Relaxed structures: Ir3Mg on amorphous SiO2

The learned potential PET-MAD made the oxide and the electrode by melting and quenching. DFT then relaxed the atoms toward forces of 0.1 eV/Å.

A periodic stack of oxide and electrode (Ir56Mg18O68Si34), relaxed in r2SCAN:
176
Lattice="10.5 0 0 0 10.5 0 0 0 24.9503" pbc="T T T"
Si 6.589 5.663 0.23
Si 3.729 6.698 0.342
O 8.969 3.554 0.485
O 5.301 6.529 0.602
O 2.981 5.311 0.825
O 5.442 10.403 0.757
O 7.95 0.079 0.923
Si 4.15 0.881 0.975
Si 0.321 7.858 0.995
O 9.196 7.937 1.038
O 0.654 6.272 1.133
O 2.833 0.008 1.314
O 3.312 7.914 1.306
O 0.898 3.58 1.358
O 7.623 5.714 1.482
Si 1.584 5.047 1.604
Si 9.872 3.112 1.748
Si 8.349 7.018 2.066
Si 2.631 9.125 2.099
O 9.691 1.531 2.184
O 4.277 1.945 2.217
O 1.053 8.718 2.196
Si 8.25 0.733 2.369
O 7.26 1.946 2.797
O 7.168 7.864 2.763
O 9.373 4.006 3.01
O 1.726 5.038 3.237
O 9.468 6.691 3.186
O 5.644 3.832 3.544
O 3.403 9.4 3.535
Si 4.459 2.668 3.648
O 7.997 10.157 3.606
O 3.463 6.895 3.935
Si 6.759 2.735 4.108
Si 7.312 8.741 4.101
O 3.058 3.049 4.355
Si 4.144 8.311 4.483
Si 9.426 4 4.618
Si 1.866 4.13 4.58
O 5.732 8.657 4.669
O 5.458 1.838 4.76
Si 9.632 6.937 4.762
O 8.025 3.2 5.032
O 0.435 3.447 4.966
O 0.722 7.293 5.033
Si 2.29 6.814 5.13
O 8.452 8.051 5.116
O 9.28 5.448 5.374
O 2.3 5.274 5.691
O 3.206 8.033 5.908
Mg 4.807 1.488 7.151
Mg 8.383 10.097 7.754
Mg 8.083 4.263 7.929
Mg 3.563 8.278 7.854
Mg 2.725 4.606 8.541
Ir 5.782 9.918 8.581
Ir 3.074 0.145 8.843
Ir 6.837 1.887 8.789
Ir 9.522 2.105 8.788
Ir 1.6 2.208 8.766
Ir 0.442 10.49 8.867
Mg 6.049 6.997 9.117
Ir 0.637 6.544 9.315
Ir 5.895 4.287 9.611
Ir 4.164 2.418 9.723
Ir 10.484 4.219 9.71
Ir 8.547 6.125 9.78
Ir 9.499 8.444 9.782
Ir 3.388 6.632 10.036
Ir 1.749 8.661 10.032
Ir 8.386 0.306 10.282
Ir 4.372 8.918 10.439
Ir 8.091 3.453 10.613
Ir 5.853 0.664 10.883
Ir 7.077 8.672 10.91
Ir 2.033 3.109 11.041
Mg 2.677 0.466 11.468
Ir 10.117 2.043 11.456
Ir 4.102 4.635 11.533
Ir 1.55 5.594 11.586
Ir 0.075 10.022 11.612
Ir 9.446 5.295 12.002
Ir 6.762 5.155 12.051
Ir 5.855 2.768 12.235
Ir 5.061 7.129 12.313
Ir 9.198 7.918 12.392
Mg 2.379 8.082 12.634
Ir 4.84 9.74 12.769
Mg 7.714 0.528 12.931
Ir 8.382 3.129 13.188
Ir 0.703 3.771 13.316
Mg 3.301 2.506 13.431
Ir 0.791 1.128 13.519
Ir 7.01 8.495 13.592
Ir 3.093 5.64 13.76
Ir 0.431 6.422 13.787
Ir 8.154 6.227 14.052
Ir 0.237 9.158 14.066
Ir 2.901 10.148 14.347
Ir 5.686 5.493 14.473
Ir 5.869 2.491 14.698
Ir 4.634 8.015 14.782
Ir 9.367 1.826 15.154
Ir 5.767 10.326 15.162
Ir 7.751 4.055 15.506
Ir 8.264 10.124 15.473
Ir 3.877 3.891 15.608
Ir 1.505 2.434 15.741
Mg 1.824 7.906 15.696
Ir 1.491 5.112 15.787
Ir 3.895 1.431 16.009
Ir 9.601 6.184 16.112
Mg 6.928 7.461 16.223
Ir 3.785 6.298 16.277
Ir 1.081 10.458 16.25
Ir 10.03 3.764 16.599
Ir 9.684 8.532 16.725
Mg 6.653 1.491 17.023
Mg 3.77 9.443 17.242
Mg 9.495 0.851 17.766
Mg 2.583 3.519 17.985
Mg 1.416 6.424 18.094
Ir 1.148 8.954 18.453
O 7.538 0.99 18.661
O 2.128 4.994 19.227
O 9.534 2.099 19.524
Mg 9.303 8.554 19.501
Si 5.38 9.109 19.588
O 1.914 2.343 19.755
O 6.165 7.659 19.761
Si 7.918 1.864 19.94
O 4.442 3.033 20
O 7.094 3.264 20.035
Si 0.362 2.498 20.37
Si 1.653 8.098 20.604
Si 1.572 4.993 20.735
O 5.566 5.325 20.725
Si 5.724 3.73 20.754
O 0.208 4.044 20.812
Si 3.119 2.685 20.881
O 5.81 9.984 20.907
O 8.295 9.123 21.019
Si 6.297 6.722 21.095
O 1.242 6.5 21.154
O 3.27 8.086 21.156
O 7.745 1.153 21.387
O 0.388 1.371 21.498
O 7.838 6.323 21.495
O 2.618 4.048 21.633
Si 7.271 10.104 21.706
O 3.409 1.432 21.834
O 0.973 8.909 21.918
O 5.579 3.213 22.296
O 5.511 7.519 22.286
Si 4.011 8.112 22.594
Si 8.612 6.381 22.936
O 7.994 3.442 23.014
Si 0.309 1.109 23.07
O 9.369 7.759 23.072
Si 3.271 0.641 23.237
Si 0.009 8.862 23.187
O 3.929 9.655 23.172
O 6.983 9.94 23.348
O 9.701 5.215 23.362
O 9.84 10.355 23.391
O 1.721 0.615 23.634
Si 6.522 3.135 23.598
O 10.44 2.559 23.671
O 3.429 7.11 23.754
Si 9.337 3.71 23.853
O 7.393 6.342 23.982
O 6.602 1.754 24.368
O 3.915 1.53 24.456
O 0.825 8.476 24.554
O 6.09 4.202 24.735
Si 6.761 0.214 24.759

A periodic stack of oxide and electrode (Ir56Mg18O68Si34), relaxed in r2SCAN:
176
Lattice="10.5 0 0 0 10.5 0 0 0 26.702" pbc="T T T"
O 6.77 7.392 0.201
O 5.258 5.219 0.55
Si 3.349 8.295 0.625
O 6.617 3.043 0.944
Si 5.111 3.646 0.894
O 9.316 3.67 0.908
Si 0.218 4.508 1.034
O 7.015 9.9 1.143
Si 5.801 6.593 1.216
O 1.522 3.58 1.304
O 4.529 7.563 1.459
O 2.507 9.213 1.636
Si 8.054 3.016 1.72
O 8.413 1.477 2.027
O 2.52 1.302 2.102
O 4.132 3.451 2.178
O 0.013 5.556 2.247
Si 2.591 2.898 2.32
Si 7.822 0.016 2.408
O 6.674 6.217 2.528
O 9.017 9.485 2.705
Si 2.347 10.342 2.785
O 7.787 3.836 3.09
O 0.897 10.201 3.469
O 6.819 0.149 3.659
Si 7.363 5.284 3.672
O 0.148 7.703 3.742
O 2.156 3.279 3.814
Si 10.318 6.133 3.751
Si 10.153 9.236 3.837
O 3.476 10.169 3.924
O 8.754 5.931 4.212
O 4.652 7.254 4.558
O 0.905 5.421 4.726
O 6.203 5.057 4.805
Si 2.03 4.298 5.054
Si 6.561 0.078 5.255
Si 4.858 5.818 5.313
O 9.518 9.525 5.275
O 3.517 4.932 5.352
Si 3.692 0.055 5.489
O 5.139 0.808 5.584
O 6.388 8.999 5.685
Si 5.051 8.118 5.922
O 2.482 0.947 6.003
O 7.754 0.844 6.053
O 10.341 1.304 6.118
O 1.522 3.412 6.292
O 3.85 9.135 6.304
Si 9.295 0.051 6.561
Si 1.278 1.838 6.66
O 5.229 6.642 6.756
Mg 7.539 1.778 7.969
O 1.325 1.688 8.239
Ir 8.714 9.87 8.644
Mg 6.038 5.872 8.794
Mg 0.813 10.342 8.889
Mg 9.932 7.484 9.333
Mg 0.774 2.934 9.639
Ir 6.824 8.435 9.633
Ir 6.71 0.553 10.108
Ir 6.898 3.279 10.074
Ir 4.451 9.787 10.278
Ir 9.274 1.174 10.37
Ir 4.363 7.242 10.445
Ir 2.124 8.46 10.39
Ir 4.565 2.013 10.487
Ir 8.353 5.242 10.495
Ir 4.734 4.559 10.868
Ir 2.33 0.666 11.01
Ir 2.415 5.776 10.96
Ir 8.593 8.15 11.521
Ir 2.602 3.223 11.576
Ir 6.521 6.59 11.559
Ir 0.171 9.819 11.612
Ir 0.142 4.55 11.694
Ir 0.506 7.149 11.881
Ir 6.219 9.165 12.024
Ir 8.619 2.966 12.139
Ir 0.41 1.924 12.306
Ir 6.315 2.012 12.3
Mg 8.396 0.201 12.642
Ir 4.192 0.378 12.686
Ir 8.843 6.021 12.93
Ir 4.248 6.123 12.947
Mg 2.344 8.759 13.02
Mg 6.34 4.519 13.362
Ir 1.933 4.924 13.53
Ir 9.943 8.346 13.927
Ir 4.763 8.45 13.951
Ir 0.668 0.112 14.056
Ir 2.505 2.313 14.083
Ir 6.319 0.073 14.222
Ir 9.816 3.915 14.216
Ir 7.424 8.115 14.219
Ir 5.027 2.301 14.46
Ir 7.79 2.293 14.548
Ir 2.811 6.938 15.017
Ir 0.217 6.227 15.097
Ir 3.798 4.403 15.274
Ir 8.035 5.773 15.306
Ir 5.524 6.441 15.428
Mg 3.599 10.282 15.442
Mg 8.821 10.294 15.436
Ir 1.304 3.777 15.938
Ir 1.161 8.749 15.959
Ir 6.392 3.94 16.116
Ir 1.338 0.956 16.239
Ir 5.961 8.975 16.212
Ir 6.06 1.264 16.604
Ir 3.573 2.231 16.733
Ir 9.256 4.088 16.807
Mg 9.151 7.686 17.116
Ir 8.594 1.699 17.228
Ir 3.657 7.959 17.286
Mg 1.613 6.101 17.352
Mg 4.554 5.167 17.729
Ir 7.333 5.575 17.864
Ir 7.574 9.961 17.883
Ir 10.156 10.234 17.898
Ir 0.485 2.518 17.951
Mg 2.259 9.99 18.182
Ir 5.999 7.546 18.331
Mg 5.053 10.222 18.53
Mg 6.858 3.056 18.603
O 9.062 6.821 19.063
Mg 3.827 7.337 19.816
Si 0.225 9.22 19.815
Mg 7.848 8.39 19.92
O 0.752 2.341 20.329
Si 9.925 6.489 20.36
O 0.602 7.639 20.384
O 0.114 5.025 20.519
O 1.611 10.174 20.461
O 9.493 9.403 21.034
Si 1.406 1.091 21.213
Si 0.059 3.567 21.184
O 9.052 3.087 21.426
O 8.815 6.663 21.607
O 2.7 1.836 21.885
O 6.517 2.815 21.935
O 3.72 7.094 22.01
Si 8.022 2.263 22.338
O 8.194 0.681 22.367
O 0.33 0.76 22.4
O 6.512 7.683 22.446
Si 9.54 10.28 22.39
O 3.342 4.494 22.466
O 0.894 3.612 22.59
Si 2.436 3.163 22.814
Si 7.73 6.62 22.801
O 6.956 5.234 23.021
Si 4.983 7.681 22.988
Si 3.36 5.92 23.226
Si 6.582 3.714 23.336
O 4.567 9.121 23.552
O 9.566 9.385 23.702
O 7.937 2.928 23.848
O 4.682 6.456 24.055
O 2.106 5.991 24.234
O 8.443 7.062 24.178
O 2.797 2.748 24.329
O 5.301 3.495 24.251
O 4.667 0.918 24.746
Si 9.412 8.216 24.787
Si 4.265 2.456 24.948
Si 4.87 9.843 24.983
O 0.36 7.637 25.124
O 6.404 9.509 25.344
Si 1.372 6.495 25.619
O 8.781 8.83 26.136
O 3.917 9.254 26.139
O 0.551 5.305 26.349
O 4.264 2.838 26.49
O 2.435 7.144 26.642
Si 7.239 8.909 26.598

A periodic stack of oxide and electrode (Ir56Mg18O68Si34), relaxed in r2SCAN:
176
Lattice="10.5 0 0 0 10.5 0 0 0 27.748" pbc="T T T"
O 8.861 7.558 0.285
Si 10.312 6.836 0.52
Si 7.422 8.021 0.856
O 3.711 10.01 0.898
O 0.634 7.973 1.281
Si 6.434 0.462 1.389
O 0.087 5.48 1.425
O 7.251 9.563 1.459
O 7.073 1.879 1.971
O 7.225 6.89 1.968
O 2.681 5.214 2.153
O 1.618 10.111 2.169
O 4.836 3.526 2.302
Si 3.225 10.412 2.423
O 5.138 0.743 2.477
Si 1.114 4.877 2.56
Si 0.635 8.934 2.552
O 1.034 3.262 2.752
Si 5.716 2.285 2.858
Si 4.045 4.82 2.953
O 9.683 9.53 3.046
O 2.84 1.375 3.117
O 5.108 6.025 3.103
Si 6.627 6.513 3.384
O 3.778 9.276 3.49
Si 1.469 2.035 3.739
O 1.23 8.14 3.827
O 0.72 5.476 4.018
O 0.086 1.236 4.072
O 7.519 5.392 4.163
O 6.751 7.869 4.271
O 5.936 2.522 4.426
O 3.567 4.495 4.447
Si 9.635 10.454 4.406
O 8.087 0.344 4.834
Si 4.079 9.231 5.086
O 2.034 2.483 5.207
O 5.206 10.431 5.259
Si 1.155 8.551 5.389
Si 0.574 5.614 5.623
O 10.409 9.595 5.575
Si 2.936 3.722 5.708
Si 6.753 0.141 5.809
Si 7.876 5.274 5.768
O 2.589 9.251 5.794
Si 6.461 7.882 5.88
O 4.813 7.961 5.859
Si 5.898 2.874 6.022
O 9.506 5.177 5.971
O 0.831 7.142 6.132
O 7.024 3.997 6.3
O 1.78 4.725 6.345
O 4.348 3.25 6.484
O 7.182 6.573 6.48
O 7.048 9.233 6.561
O 6.539 1.505 6.725
Mg 10.21 2.925 8.458
Mg 7.57 1.653 9.136
Mg 4.457 7.449 9.441
Mg 0.204 5.643 9.549
Mg 3.34 0.413 9.584
Mg 4.014 4.364 9.605
Ir 8.148 7.106 9.744
Mg 0.12 8.728 9.743
Ir 1.756 2.478 10.031
Ir 8.425 4.414 9.979
Ir 8.17 9.668 10.228
Ir 10.111 0.99 10.286
Ir 6.247 5.622 10.574
Ir 2.145 6.869 10.685
Ir 6.211 3.162 10.837
Ir 6.315 8.18 11.167
Ir 10.304 3.498 11.33
Mg 5.941 0.279 11.398
Ir 3.647 9.049 11.421
Ir 3.904 2.396 11.453
Ir 2.217 4.504 11.487
Ir 1.681 0.484 11.689
Ir 8.216 1.665 11.756
Mg 9.309 6.762 12.073
Ir 4.202 6.483 12.153
Ir 1.169 8.486 12.182
Ir 9.563 9.826 12.324
Ir 7.933 4.124 12.727
Ir 6.693 6.463 12.997
Ir 4.029 0.438 13.225
Ir 6.027 2.35 13.293
Ir 3.996 4.204 13.417
Ir 2.18 2.294 13.514
Mg 1.643 6.242 13.537
Ir 7.626 8.784 13.569
Ir 5.04 8.562 13.652
Ir 10.492 4.107 13.809
Mg 10.121 1.413 13.866
Ir 1.639 10.131 14.176
Ir 10.199 8.197 14.373
Ir 6.319 0.266 14.676
Ir 8.622 5.924 14.678
Ir 6.21 4.657 14.778
Ir 4.007 6.429 14.788
Mg 8.265 3.112 15.23
Ir 2.181 4.089 15.297
Mg 4.556 2.456 15.465
Ir 6.489 7.222 15.554
Ir 3.781 9.962 15.639
Ir 2.116 7.965 15.678
Ir 8.501 9.897 15.701
Ir 0.334 5.821 15.881
Ir 2.023 1.408 16.336
Ir 0.402 9.686 16.538
Ir 9.91 1.474 16.632
Ir 8.953 7.543 16.746
Ir 7.148 1.348 17.006
Ir 4.356 7.773 17.043
Ir 6.256 9.436 16.982
Ir 4.998 5.22 17.056
Ir 7.572 5.24 17.065
Ir 2.586 5.861 17.232
Ir 0.657 3.572 17.357
Ir 4.535 0.968 17.547
Ir 3.341 3.343 17.665
Ir 8.695 3.148 17.96
Ir 0.876 7.6 18.022
Ir 5.906 3.183 18.119
Ir 9.722 5.556 18.356
Mg 6.803 7.345 18.51
Mg 8.674 10.14 18.458
Mg 2.082 10.422 18.548
Mg 1.754 4.974 19.472
Mg 7.514 4.437 19.821
Si 0.909 8.088 20.174
O 8.51 9.781 20.309
O 1.375 9.802 20.462
O 7.457 7.367 20.747
O 2.167 7.469 21.099
O 10.152 7.89 21.247
Si 8.668 8.549 21.241
O 6.142 5.065 21.319
O 3.502 5.297 21.304
O 4.931 7.417 21.601
O 2.146 1.418 21.734
Si 6.373 6.687 21.745
Si 3.4 6.871 21.849
O 4.333 2.891 21.948
Si 1.575 10.413 21.942
Si 4.731 4.445 21.984
Si 2.979 2.388 22.716
O 8.309 8.756 22.837
O 2.521 9.536 23.001
O 0.299 10.294 22.994
O 2.071 3.679 23.162
O 6.951 6.625 23.242
O 4.887 4.884 23.549
O 3.204 6.828 23.464
Si 7.831 7.765 24.004
O 3.34 1.619 24.091
Si 1.275 9.524 24.101
Si 4.029 5.893 24.505
O 0.525 5.291 24.575
Si 1.72 4.19 24.682
O 0.861 8.069 24.65
O 9.01 7.014 24.824
O 6.834 8.529 25.028
Si 0.066 6.745 25.181
O 1.542 0.069 25.323
O 2.991 4.975 25.337
Si 2.424 1.437 25.427
O 1.519 2.806 25.549
O 4.903 6.775 25.523
Si 5.633 8.126 26.036
O 4.552 9.332 26.195
O 3.435 1.23 26.667
O 0.334 6.577 26.769
Si 4.345 0.038 27.266
O 6.284 7.85 27.485
O 5.828 0.624 27.65
